Relaxed point defects in CaSr3Se4 (Cmmm)

Each is one defect in a periodic cell, named by the atoms that it adds and removes. Nearby atoms may have rearranged, and its site needn't be the most stable one. Unless it was free, the lattice is the bulk crystal's, which may come from another functional.

As in place of one Se atom (AsCa6Se23Sr18, charge +1, atomic moments summing to 1 μB), relaxed in r2SCAN+rVV10:
48
Lattice="-6.1628 4.3585 -8.7163 6.1628 4.3585 -8.7163 0 -8.717 -8.7163" pbc="T T T"
Se -0.018 2.125 -23.961
Ca -0.002 0.012 -21.799
Sr -3.088 -2.085 -19.704
Sr 3.074 -2.173 -19.614
Se -0.018 -2.118 -19.611
Se 0.001 2.108 -19.616
Ca 6.055 -4.317 -17.413
Se -3.03 -0.033 -17.438
Ca -0.002 0.001 -17.442
Se 3.021 0.004 -17.446
Sr 0.011 4.353 -17.429
Sr 3.062 -2.157 -15.268
Se -0.036 -2.128 -15.282
Se 0.001 2.102 -15.255
Sr -3.079 2.183 -15.263
Sr 3.083 2.171 -15.257
Se 0.027 6.625 -15.264
Sr -3.113 -2.104 -15.193
Se -3.14 -4.361 -13.121
Sr -0.004 -4.352 -13.087
Se 3.135 -4.333 -13.108
Se -3.022 -0.005 -13.081
Ca 0.02 -0.008 -13.083
Se 3.03 0.001 -13.075
Sr 6.153 0.009 -13.067
Sr 0.011 4.349 -13.075
Se 3.149 4.33 -13.045
Se -3.124 4.356 -13.037
Sr -3.037 2.094 -10.967
Se 0.003 -6.606 -10.897
Sr -3.082 -2.187 -10.893
Sr 3.08 -2.174 -10.896
Se -0.002 -2.108 -10.904
Se 0.02 2.092 -10.907
Sr 3.101 2.159 -10.882
Se -6.117 2.279 -10.865
Sr -0.008 -4.347 -8.72
Se -3.015 0.024 -8.719
Ca 0.018 -0.01 -8.716
Se 3.04 -0.006 -8.708
As -3.201 4.349 -8.725
Sr 0.069 4.328 -8.735
Se 3.124 4.36 -8.718
Se 0.005 -2.105 -6.531
Sr -3.061 2.078 -6.454
Se 0.004 2.103 -6.54
Sr 3.091 2.173 -6.54
Ca 0.015 -0.005 -4.35

As in place of one Se atom (AsCa6Se23Sr18, charge +3), loosely relaxed in r2SCAN+rVV10:
48
Lattice="-6.1628 4.3585 -8.7163 6.1628 4.3585 -8.7163 0 -8.717 -8.7163" pbc="T T T"
Ca -0.117 -0.087 -21.426
Sr -3.042 -2.133 -19.594
Sr 3.128 -2.091 -19.613
Se -0.031 2.145 -19.602
Se 0.053 -2.154 -19.477
Sr -0.007 4.36 -17.455
Sr 0.007 -4.371 -17.374
Se -3.075 0.005 -17.394
Se 3.074 -0.014 -17.367
Ca 0.002 0.057 -17.37
Se 3.612 -4.246 -17.207
As 5.539 -3.861 -15.689
Sr -3.021 -2.181 -15.285
Se -0.037 -2.068 -15.261
Sr -3.08 2.211 -15.243
Se 0.004 2.195 -15.229
Sr 3.085 2.225 -15.236
Se -0.044 6.889 -15.229
Sr 2.907 -2.085 -15.089
Se -3.283 -4.295 -13.091
Sr -0.059 -4.282 -13.092
Se -3.059 -0.038 -13.124
Ca -0.006 0.067 -13.069
Se 3.043 -4.323 -12.972
Se 3.069 0.046 -13.037
Sr 0.004 4.335 -12.967
Se -3.133 4.361 -13.016
Se 3.127 4.408 -13.02
Se 0.021 -6.493 -11.001
Sr -3.108 -2.148 -10.871
Se -0.03 -2.009 -10.934
Sr -2.983 2.107 -10.932
Sr 3.14 2.179 -10.887
Sr 3.05 -2.118 -10.832
Se 0.082 2.144 -10.845
Ca -5.755 4.297 -9.453
Sr -0.002 -4.188 -8.876
Se -3.056 0.039 -8.684
Ca 0.002 0.032 -8.703
Se 3.044 0.088 -8.662
Se -3.022 4.347 -8.744
Se 0.001 -2.149 -6.566
Se -0.007 2.143 -6.53
Sr -3.051 2.213 -6.518
Sr 3.013 2.167 -6.408
Ca -0.003 0.008 -4.477
Sr 0.011 -4.339 -4.369
Se 0.046 -2.239 -2.344

As in place of one Se atom (AsCa12Se47Sr36, charge -1), relaxed in r2SCAN+rVV10:
96
Lattice="12.3255 -8.717 0 -12.3255 -8.717 0 0 -8.717 -13.0745" pbc="T T T"
Sr -6.165 -17.432 -13.07
Ca 0 -17.441 -13.073
Sr 6.164 -17.432 -13.07
Ca -6.168 -13.078 -13.071
Ca 6.168 -13.078 -13.071
Ca 0 -26.084 -13.008
Sr 0 -21.85 -13.025
As 0 -24.038 -10.895
Se -6.162 -19.687 -10.896
Se 6.162 -19.687 -10.896
Sr -3.073 -19.63 -10.896
Sr 3.073 -19.63 -10.896
Se 0 -19.506 -10.896
Sr -9.305 -15.259 -10.896
Sr -3.086 -15.256 -10.896
Se 0 -15.323 -10.896
Sr 3.086 -15.256 -10.896
Sr 9.305 -15.259 -10.896
Se -6.164 -15.182 -10.896
Se 6.165 -15.182 -10.896
Sr -3.075 -10.882 -10.896
Se 0 -10.866 -10.895
Sr 3.075 -10.882 -10.895
Sr 0 -21.851 -8.767
Ca 0 -8.65 -8.784
Sr -6.164 -17.432 -8.721
Se -3.029 -17.436 -8.717
Ca 0 -17.44 -8.721
Se 3.029 -17.436 -8.717
Sr 6.164 -17.432 -8.721
Se -9.162 -13.063 -8.703
Ca -6.168 -13.078 -8.722
Se -3.138 -13.076 -8.717
Sr 0 -13.069 -8.711
Se 3.139 -13.076 -8.717
Ca 6.168 -13.078 -8.722
Se 9.162 -13.063 -8.703
Se -3.061 -8.734 -8.701
Se 3.062 -8.734 -8.7
Sr -9.252 -15.256 -6.553
Sr 9.252 -15.256 -6.553
Se 0 -19.54 -6.542
Sr -3.08 -15.255 -6.54
Se 0 -15.331 -6.538
Sr 3.08 -15.255 -6.54
Se -6.16 -15.181 -6.533
Se 6.16 -15.181 -6.534
Se -6.162 -10.971 -6.533
Se 6.162 -10.971 -6.533
Sr -9.249 -10.9 -6.539
Sr -3.074 -10.894 -6.537
Sr 3.074 -10.894 -6.537
Sr 9.25 -10.9 -6.539
Se 0 -10.815 -6.543
Se 0 -6.609 -6.492
Se -3.032 -17.43 -4.36
Ca 0 -17.441 -4.355
Se 3.032 -17.43 -4.36
Se -9.188 -13.081 -4.358
Ca -6.163 -13.075 -4.357
Se -3.138 -13.081 -4.359
Sr 0 -13.064 -4.359
Se 3.138 -13.081 -4.359
Ca 6.163 -13.075 -4.357
Se 9.187 -13.081 -4.358
Sr -6.162 -8.719 -4.359
Se -3.031 -8.713 -4.356
Ca 0 -8.723 -4.36
Se 3.031 -8.713 -4.356
Sr 6.162 -8.719 -4.359
Sr 0 -4.346 -4.358
Sr -3.074 -15.257 -2.164
Se 0 -15.327 -2.225
Sr 3.074 -15.257 -2.164
Se -6.164 -10.97 -2.184
Se 6.163 -10.97 -2.184
Sr -9.251 -10.894 -2.179
Sr -3.076 -10.9 -2.178
Sr 3.075 -10.9 -2.178
Sr 9.251 -10.894 -2.179
Se 0 -10.823 -2.177
Se 0 -6.613 -2.178
Se -6.16 -6.465 -2.184
Sr -3.08 -6.538 -2.177
Sr 3.079 -6.538 -2.177
Se 6.16 -6.465 -2.184
Se 0 -2.098 -2.173
Se -3.164 -13.063 -0.015
Se 3.163 -13.063 -0.015
Se -9.264 -8.734 -0.016
Se -3.029 -8.718 0
Se 3.029 -8.718 0
Se 9.264 -8.734 -0.016
Se -3.139 -4.359 0.001
Sr 0 -4.351 -0.006
Se 3.139 -4.359 0.001

As in place of one Se atom (AsCa12Se47Sr36, atomic moments summing to 0.5 μB), relaxed in r2SCAN+rVV10:
96
Lattice="12.3255 -8.717 0 -12.3255 -8.717 0 0 -8.717 -13.0745" pbc="T T T"
Se 3.126 -21.809 -13.064
Ca -0.002 -17.431 -13.072
Se 3.026 -17.44 -13.072
Se 9.302 -17.413 -13.061
Se -3.135 -13.068 -13.071
As -0.008 -24.071 -10.894
Se -6.163 -19.686 -10.895
Se 6.16 -19.687 -10.895
Sr -3.079 -19.606 -10.896
Sr 3.07 -19.625 -10.896
Se -0.003 -19.523 -10.894
Sr -9.213 -15.279 -10.895
Se -0.002 -15.329 -10.895
Sr 3.072 -15.258 -10.896
Se -6.164 -15.183 -10.894
Sr -3.077 -15.248 -10.894
Se 6.155 -15.176 -10.895
Sr 9.201 -15.219 -10.895
Sr -3.072 -10.884 -10.894
Sr 3.078 -10.903 -10.895
Se 0.002 -10.85 -10.894
Sr -0.016 -21.781 -8.7
Sr -6.157 -17.44 -8.71
Se -3.028 -17.43 -8.717
Ca -0.003 -17.43 -8.719
Se 3.026 -17.441 -8.72
Sr 6.155 -17.433 -8.716
Se -9.199 -13.092 -8.725
Ca -6.16 -13.075 -8.718
Se -3.136 -13.068 -8.717
Sr 0 -13.081 -8.717
Se 3.136 -13.079 -8.715
Ca 6.158 -13.068 -8.71
Se 9.175 -13.061 -8.708
Se -3.024 -8.696 -8.73
Ca 0.02 -8.733 -8.694
Se 3.044 -8.728 -8.709
Se -0.002 -19.532 -6.534
Sr -3.081 -15.25 -6.54
Se 0 -15.329 -6.541
Sr 3.08 -15.259 -6.541
Se -6.162 -15.18 -6.537
Se 6.163 -15.179 -6.538
Sr 9.248 -15.25 -6.536
Se -6.165 -10.969 -6.545
Se 6.163 -10.969 -6.527
Sr -9.247 -10.903 -6.54
Sr -3.081 -10.886 -6.541
Sr 3.084 -10.902 -6.528
Sr 9.242 -10.887 -6.527
Se 0.001 -10.828 -6.534
Se 0.003 -6.613 -6.509
Sr 3.079 -6.543 -6.536
Se -3.035 -17.425 -4.355
Ca -0.003 -17.433 -4.361
Se 3.026 -17.437 -4.365
Se -9.184 -13.082 -4.362
Ca -6.161 -13.075 -4.361
Se -3.136 -13.071 -4.365
Sr 0.002 -13.075 -4.362
Se 3.14 -13.082 -4.355
Ca 6.165 -13.076 -4.35
Se 9.191 -13.071 -4.352
Sr -6.166 -8.715 -4.364
Se -3.033 -8.709 -4.359
Ca 0 -8.717 -4.351
Se 3.029 -8.72 -4.351
Sr 6.159 -8.715 -4.352
Sr 0.004 -4.357 -4.353
Se -0.003 -15.33 -2.205
Sr 3.076 -15.259 -2.18
Sr -3.08 -15.249 -2.18
Se -6.163 -10.968 -2.189
Se 6.161 -10.968 -2.17
Sr -9.242 -10.902 -2.189
Sr -3.083 -10.889 -2.188
Sr 3.078 -10.903 -2.175
Sr 9.246 -10.887 -2.175
Se -0.002 -10.816 -2.182
Se -0.001 -6.613 -2.175
Se -6.164 -6.465 -2.177
Sr -3.081 -6.532 -2.175
Sr 3.079 -6.541 -2.176
Se 6.161 -6.463 -2.178
Se 0.001 -2.111 -2.181
Ca -6.168 -13.067 -0.007
Se -3.152 -13.061 -0.008
Sr -0.018 -13.065 -0.014
Ca -12.305 -8.732 -0.02
Se -9.282 -8.728 -0.005
Sr -6.156 -8.723 -0.004
Se -3.027 -8.713 0
Sr 6.156 -8.716 0.001
Ca -6.16 -4.358 0.001
Sr 0.002 -4.364 0.001
Se 3.137 -4.361 -0.001

As in place of one Se atom (AsCa12Se47Sr36, charge +2, atomic moments summing to 0.5 μB), relaxed in r2SCAN+rVV10:
96
Lattice="12.3255 -8.717 0 -12.3255 -8.717 0 0 -8.717 -13.0745" pbc="T T T"
Se -3.083 -21.838 -13.05
Se 3.088 -21.837 -13.052
Se -3.008 -17.433 -13.064
Ca 0.002 -17.433 -13.053
Se 3.012 -17.433 -13.065
Se -3.089 -13.039 -13.045
Se 3.093 -13.04 -13.046
Se -6.151 -19.688 -10.897
Se 6.152 -19.688 -10.896
Sr -3.077 -19.625 -10.898
Se 0.001 -19.626 -10.895
Sr 3.079 -19.625 -10.898
Sr -9.126 -15.299 -10.9
Se 0.001 -15.262 -10.895
Sr 9.127 -15.299 -10.895
Se -6.134 -15.182 -10.891
Sr -3.067 -15.247 -10.891
Sr 3.069 -15.247 -10.89
Se 6.135 -15.182 -10.89
Sr -3.14 -10.842 -10.889
Sr 3.141 -10.843 -10.89
Se 0.001 -10.143 -10.891
As 0.001 -7.687 -10.896
Sr -6.138 -17.441 -8.699
Se -3.01 -17.439 -8.725
Ca 0 -17.434 -8.736
Se 3.01 -17.44 -8.725
Sr 6.137 -17.441 -8.698
Se -9.241 -13.121 -8.745
Ca -6.156 -13.071 -8.713
Ca 6.156 -13.071 -8.712
Se 9.24 -13.12 -8.742
Se -3.091 -13.04 -8.736
Se 3.091 -13.04 -8.737
Se -3.028 -8.71 -8.672
Se 3.023 -8.709 -8.676
Sr 0 -21.724 -8.591
Sr 0 -13.138 -8.619
Ca -0.006 -8.771 -8.238
Se 0 -19.535 -6.543
Sr -3.085 -15.256 -6.542
Se 0 -15.341 -6.544
Sr 3.085 -15.256 -6.543
Sr -9.209 -15.25 -6.506
Se -6.144 -15.175 -6.544
Se 6.143 -15.174 -6.543
Sr 9.207 -15.249 -6.504
Se -6.173 -10.98 -6.538
Se 6.171 -10.978 -6.539
Sr -9.235 -10.905 -6.543
Sr -3.114 -10.908 -6.506
Sr 3.113 -10.907 -6.508
Sr 9.234 -10.904 -6.541
Se -0.001 -6.571 -6.465
Se -0.001 -10.911 -6.436
Se -3.016 -17.44 -4.37
Ca 0.001 -17.441 -4.436
Se 3.019 -17.441 -4.372
Se -9.189 -13.077 -4.358
Ca -6.164 -13.08 -4.355
Se -3.136 -13.079 -4.357
Se 3.139 -13.078 -4.359
Ca 6.167 -13.078 -4.354
Se 9.192 -13.076 -4.356
Sr -6.162 -8.716 -4.358
Sr 6.165 -8.715 -4.357
Sr 0.001 -4.381 -4.365
Sr 0.001 -13.097 -4.348
Se -3.019 -8.719 -4.343
Ca 0.001 -8.715 -4.279
Se 3.02 -8.719 -4.344
Se 0.002 -2.198 -2.277
Sr -3.112 -15.253 -2.207
Se 0.002 -15.29 -2.25
Sr 3.117 -15.251 -2.21
Se -6.147 -10.978 -2.172
Se 6.152 -10.976 -2.171
Sr -9.208 -10.911 -2.207
Sr -3.086 -10.9 -2.174
Sr 3.09 -10.9 -2.175
Sr 9.213 -10.908 -2.204
Se 0.002 -10.811 -2.179
Se 0.002 -6.619 -2.161
Se -6.146 -6.459 -2.172
Sr -3.085 -6.533 -2.17
Sr 3.089 -6.533 -2.172
Se 6.15 -6.459 -2.171
Ca 0.009 -17.488 -0.478
Sr 0.002 -13 -0.13
Sr 0.002 -4.413 -0.089
Se -9.298 -8.714 -0.04
Sr -6.136 -8.718 -0.014
Sr 6.14 -8.717 -0.013
Se 9.305 -8.711 -0.036
Ca -6.154 -4.359 -0.003
Ca 6.159 -4.36 -0.002
